Relaxed structures from a DFT study of gaseous PGMEA; name: 1-methoxy-2-propyl acetate

They can include metastable forms and fragments. An ion may have rearranged or come apart. Learned potentials proposed many of the starting structures.

The neutral form of the molecule with SMILES COCC(C)OC(C)=O (6 C, 12 H and 3 O atoms, singlet), relaxed in ωB97X-D3(BJ):
21
pbc="F F F"
C 3.253 -0.035 -0.799
O 2.073 -0.741 -0.488
C 1.014 0.114 -0.116
C -0.223 -0.741 0.139
C -0.05 -1.721 1.283
O -1.311 0.143 0.496
C -2.014 0.704 -0.512
C -3.116 1.581 0.028
O -1.78 0.517 -1.681
H 3.097 0.659 -1.648
H 3.616 0.55 0.068
H 4.018 -0.773 -1.078
H 1.269 0.68 0.803
H 0.799 0.841 -0.921
H -0.487 -1.263 -0.793
H -0.964 -2.317 1.423
H 0.787 -2.398 1.064
H 0.166 -1.185 2.22
H -3.785 0.988 0.667
H -2.683 2.378 0.651
H -3.679 2.02 -0.805

The cation of the molecule with SMILES COCC(C)OC(C)=O (6 C, 12 H and 3 O atoms, charge +1, doublet), relaxed in ωB97X-D3(BJ):
21
pbc="F F F"
C 2.954 0.215 -0.988
O 1.59 -0.227 -0.789
C 1.189 -0.454 0.487
C -0.171 -0.974 0.635
C -0.477 -1.56 1.994
O -1.251 0.141 0.467
C -1.438 0.789 -0.614
C -2.668 1.614 -0.73
O -0.647 0.76 -1.625
H 3.121 1.161 -0.453
H 3.639 -0.565 -0.625
H 3.08 0.357 -2.067
H 1.838 -0.158 1.315
H 0.241 0.309 -1.47
H -0.422 -1.663 -0.188
H -1.531 -1.86 2.058
H 0.15 -2.45 2.148
H -0.261 -0.833 2.79
H -3.12 1.775 0.255
H -2.438 2.564 -1.231
H -3.379 1.06 -1.367

The anion of the molecule with SMILES COCC(C)OC(C)=O (6 C, 12 H and 3 O atoms, charge -1, doublet), relaxed in ωB97X-D3(BJ):
21
pbc="F F F"
C 2.262 1.305 -0.257
O 2.206 0.139 0.543
C 1.546 -0.936 -0.154
C 1.232 -2.034 0.803
C 0.053 -1.915 1.708
O -0.855 1.303 -1.47
C -1.873 0.755 -0.972
C -3.152 1.627 -0.914
O -1.963 -0.404 -0.492
H 2.934 1.158 -1.13
H 1.261 1.584 -0.631
H 2.677 2.112 0.368
H 0.614 -0.553 -0.61
H 2.216 -1.294 -0.964
H 1.976 -2.825 0.972
H -0.215 -2.879 2.172
H 0.259 -1.197 2.529
H -0.811 -1.512 1.148
H -3.09 2.279 -0.024
H -3.22 2.28 -1.799
H -4.057 1.007 -0.824

The neutral form of the molecule with SMILES COCC(C)[O] (4 C, 9 H and 2 O atoms, doublet), relaxed in ωB97X-D3(BJ):
15
pbc="F F F"
C 2.355 0.131 -0.008
O 1.041 -0.213 -0.389
C 0.135 -0.176 0.692
C -1.262 -0.535 0.176
C -1.802 0.435 -0.877
O -2.146 -0.735 1.21
H 2.989 0.074 -0.904
H 2.749 -0.566 0.757
H 2.401 1.159 0.4
H 0.425 -0.897 1.48
H 0.111 0.835 1.149
H -1.193 -1.549 -0.29
H -1.095 0.513 -1.715
H -2.777 0.09 -1.25
H -1.929 1.435 -0.433

The cation of the molecule with SMILES COCC(C)[O] (4 C, 9 H and 2 O atoms, charge +1, singlet), relaxed in ωB97X-D3(BJ):
15
pbc="F F F"
C 2.361 0.563 -0.009
O 0.97 0.409 -0.314
C 0.275 -0.308 0.644
C -1.152 -0.415 0.235
C -1.651 0.2 -0.996
O -1.892 -1.082 1.036
H 2.798 1.14 -0.832
H 2.855 -0.421 0.056
H 2.494 1.112 0.939
H 0.65 -1.345 0.791
H 0.285 0.163 1.653
H -2.827 -1.14 0.755
H -1.046 -0.193 -1.833
H -2.725 0.044 -1.163
H -1.394 1.274 -0.962

The anion of the molecule with SMILES COCC(C)[O] (4 C, 9 H and 2 O atoms, charge -1, singlet), relaxed in ωB97X-D3(BJ):
15
pbc="F F F"
C 2.325 -0.143 -0.053
O 1.448 0.573 0.797
C 0.117 0.056 0.789
C -0.689 0.337 -0.505
C -2.168 -0.044 -0.207
O -0.201 -0.28 -1.602
H 1.877 -0.263 -1.054
H 3.271 0.425 -0.095
H 2.54 -1.151 0.366
H 0.148 -1.045 0.947
H -0.371 0.524 1.666
H -0.686 1.471 -0.581
H -2.608 0.507 0.649
H -2.768 0.164 -1.108
H -2.237 -1.13 -0.008

The neutral form of the molecule with SMILES COC[C](C)OC(C)=O (6 C, 11 H and 3 O atoms, doublet), relaxed in ωB97X-D3(BJ):
20
pbc="F F F"
C -1.497 1.741 -0.957
O -1.373 1.539 0.439
C -1.598 0.188 0.826
C -0.557 -0.762 0.34
C -0.708 -1.826 -0.686
O 0.697 -0.57 0.913
C 1.709 -0.082 0.141
C 2.965 0.076 0.956
O 1.586 0.184 -1.026
H -2.499 1.438 -1.317
H -0.726 1.186 -1.521
H -1.365 2.817 -1.141
H -1.605 0.208 1.929
H -2.591 -0.154 0.476
H -1.773 -2.03 -0.871
H -0.238 -1.538 -1.645
H -0.225 -2.763 -0.357
H 3.219 -0.875 1.447
H 2.792 0.822 1.746
H 3.787 0.402 0.308

The cation of the molecule with SMILES COC[C](C)OC(C)=O (6 C, 11 H and 3 O atoms, charge +1, singlet), relaxed in ωB97X-D3(BJ):
20
pbc="F F F"
C -1.517 -1.993 -0.346
O -0.75 -0.789 -0.479
C -1.159 0.237 0.368
C -0.058 1.248 0.483
C -0.369 2.653 0.827
O 1.134 0.929 0.278
C 1.636 -0.613 0.177
C 2.247 -0.783 -1.158
O 1.57 -1.191 1.18
H -2.579 -1.8 -0.563
H -1.408 -2.409 0.669
H -1.118 -2.702 -1.083
H -2.078 0.746 0.019
H -1.358 -0.106 1.408
H 0.514 3.176 1.215
H -0.706 3.15 -0.102
H -1.21 2.699 1.536
H 1.516 -0.534 -1.939
H 3.104 -0.096 -1.236
H 2.589 -1.821 -1.254

The anion of the molecule with SMILES COC[C](C)OC(C)=O (6 C, 11 H and 3 O atoms, charge -1, singlet), relaxed in ωB97X-D3(BJ):
20
pbc="F F F"
C -3.327 1.683 -0.378
O -2.742 1.159 -1.479
C 0.117 1.278 -0.728
C 0.239 0.086 -0.154
C -0.82 -0.967 -0.092
O 1.436 -0.206 0.584
C 2.272 -1.142 0.122
C 3.409 -1.362 1.1
O 2.155 -1.737 -0.924
H -4.132 2.452 -0.583
H -2.615 2.223 0.326
H -3.843 0.93 0.296
H 0.945 1.994 -0.695
H -0.866 1.494 -1.208
H -1.71 -0.552 -0.606
H -0.488 -1.894 -0.586
H -1.068 -1.201 0.959
H 3.01 -1.783 2.035
H 3.887 -0.402 1.346
H 4.143 -2.053 0.666

The neutral form of the molecule with SMILES C[CH]COC (4 C, 9 H and 1 O atoms, doublet), relaxed in ωB97X-D3(BJ):
14
pbc="F F F"
C -1 1.314 -0.808
C -0.98 -0.16 -0.587
C 0.306 -0.925 -0.628
O 1.361 -0.318 0.107
C 1.135 -0.341 1.5
H -1.916 1.776 -0.407
H -0.125 1.8 -0.347
H -0.962 1.56 -1.89
H -1.918 -0.724 -0.629
H 0.69 -0.985 -1.667
H 0.147 -1.965 -0.282
H 2.001 0.136 1.981
H 0.218 0.212 1.779
H 1.042 -1.379 1.876

The cation of the molecule with SMILES C[CH]COC (4 C, 9 H and 1 O atoms, charge +1, singlet), relaxed in ωB97X-D3(BJ):
14
pbc="F F F"
C -0.996 0.867 -1.52
C -0.784 -0.557 -1.022
C 0.049 -0.721 0.17
O 0.557 0.27 0.744
C 1.397 0.133 1.944
H -1.491 1.486 -0.759
H -0.042 1.342 -1.789
H -1.633 0.849 -2.415
H -1.73 -1.085 -0.782
H -0.324 -1.224 -1.782
H 0.246 -1.726 0.586
H 2.366 0.575 1.682
H 0.898 0.718 2.726
H 1.487 -0.928 2.216

The anion of the molecule with SMILES C[CH]COC (4 C, 9 H and 1 O atoms, charge -1, singlet), relaxed in ωB97X-D3(BJ):
14
pbc="F F F"
C -0.789 0.762 -1.507
C -1.907 -0.013 -0.859
C -1.733 -0.747 0.247
O 1.271 -0.233 0.694
C 2.416 -0.168 1.404
H -0.629 0.425 -2.548
H -1.033 1.84 -1.553
H 0.142 0.617 -0.924
H -2.903 0.041 -1.33
H -0.732 -0.792 0.715
H -2.576 -1.297 0.688
H 3.011 0.79 1.271
H 2.288 -0.243 2.531
H 3.174 -0.982 1.172

The neutral form of the molecule with SMILES COCC(C)O[C]=O (5 C, 9 H and 3 O atoms, doublet), relaxed in ωB97X-D3(BJ):
17
pbc="F F F"
C 2.735 -0.087 -0.442
O 1.347 -0.215 -0.67
C 0.576 0.42 0.322
C -0.891 0.221 -0.031
C -1.339 -1.226 -0.007
O -1.62 0.992 0.99
C -2.829 1.4 0.674
O -3.461 1.268 -0.325
H 3.046 0.974 -0.437
H 3.029 -0.545 0.521
H 3.253 -0.609 -1.259
H 0.781 -0.01 1.323
H 0.8 1.503 0.368
H -1.101 0.681 -1.008
H -2.402 -1.312 -0.274
H -1.18 -1.66 0.992
H -0.746 -1.797 -0.736

The cation of the molecule with SMILES COCC(C)O[C]=O (5 C, 9 H and 3 O atoms, charge +1, singlet), relaxed in ωB97X-D3(BJ):
17
pbc="F F F"
C 2.574 -0.381 -0.252
O 1.271 -0.798 0.283
C 0.365 0.238 0.852
C -0.007 -0.366 -0.427
C -1.023 -1.449 -0.563
O -2.071 1.732 0.446
C -2.959 2.485 0.566
O -3.834 3.228 0.684
H 2.484 0.605 -0.729
H 3.259 -0.355 0.604
H 2.865 -1.155 -0.973
H -0.092 -0.12 1.778
H 0.812 1.237 0.874
H 0.244 0.209 -1.326
H -1.987 -0.965 -0.789
H -1.128 -2.025 0.367
H -0.773 -2.122 -1.395

The anion of the molecule with SMILES COCC(C)O[C]=O (5 C, 9 H and 3 O atoms, charge -1, singlet), relaxed in ωB97X-D3(BJ):
17
pbc="F F F"
C 2.578 0.126 -0.474
O 1.253 -0.281 -0.659
C 0.367 0.321 0.289
C -1.084 -0.067 0.014
C -1.293 -1.579 0.065
O -1.902 0.552 0.978
C -2.44 1.981 0.665
O -2.03 2.396 -0.398
H 2.691 1.224 -0.586
H 2.959 -0.152 0.531
H 3.201 -0.372 -1.235
H 0.645 -0.003 1.314
H 0.449 1.421 0.236
H -1.335 0.309 -0.997
H -2.35 -1.813 -0.139
H -1.049 -1.964 1.071
H -0.66 -2.099 -0.674
